Relaxed structures from a DFT study of the gas-phase oxidative addition Ni(CO)3 + CH3CH2I → Ni(C2H5)I(CO)3

They can include metastable forms and fragments. Learned potentials proposed many of the starting structures.

A free molecule (3 C, 1 Ni and 3 O atoms, singlet), relaxed in ωB97X-D3(BJ):
7
pbc="F F F"
Ni 0 0 0
C 0.614 -0.914 -1.442
O 0.999 -1.487 -2.347
C 0.582 -0.433 1.663
O 0.947 -0.705 2.706
C -1.195 1.347 -0.221
O -1.946 2.191 -0.359

A free molecule (5 C, 5 H, 1 I, 1 Ni and 3 O atoms, singlet), relaxed in ωB97X-D3(BJ):
15
pbc="F F F"
Ni -0.443 -0.47 0.824
C 0.594 -0.212 -0.848
H 1.606 -0.588 -0.633
H 0.136 -0.882 -1.591
C 0.639 1.221 -1.355
H -0.362 1.616 -1.587
H 1.105 1.908 -0.633
H 1.233 1.274 -2.285
C 0.703 0.676 1.739
O 1.391 1.362 2.32
C -0.054 -2.301 0.796
O 0.168 -3.41 0.8
C -1.991 0.131 -0.016
O -2.948 0.485 -0.507
I -1.776 -0.81 2.975

The reactants' complex (5 C, 5 H, 1 I, 1 Ni and 3 O atoms, singlet), relaxed in ωB97X-D3(BJ):
15
pbc="F F F"
Ni 0.873 1.205 -0.866
C 1.029 -0.008 -2.216
O 1.151 -0.766 -3.059
C 1.794 0.789 0.635
O 2.375 0.52 1.58
C 1.089 2.927 -1.401
O 1.267 4 -1.741
C -0.924 -1.827 0.645
H 0.067 -1.663 0.197
H -1.604 -2.184 -0.143
H -0.832 -2.617 1.408
C -1.446 -0.558 1.291
H -0.776 -0.177 2.073
H -2.453 -0.676 1.71
I -1.608 1.036 -0.114

The reactants' complex (5 C, 5 H, 1 I, 1 Ni and 3 O atoms, singlet), relaxed in ωB97X-V:
15
pbc="F F F"
Ni 0.905 1.222 -0.888
C 1.069 0.024 -2.249
O 1.208 -0.72 -3.103
C 1.827 0.8 0.61
O 2.423 0.531 1.546
C 1.097 2.952 -1.403
O 1.27 4.03 -1.733
C -0.957 -1.856 0.676
H 0.038 -1.716 0.224
H -1.642 -2.227 -0.104
H -0.872 -2.631 1.457
C -1.466 -0.568 1.298
H -0.792 -0.181 2.074
H -2.474 -0.674 1.723
I -1.633 1.014 -0.127
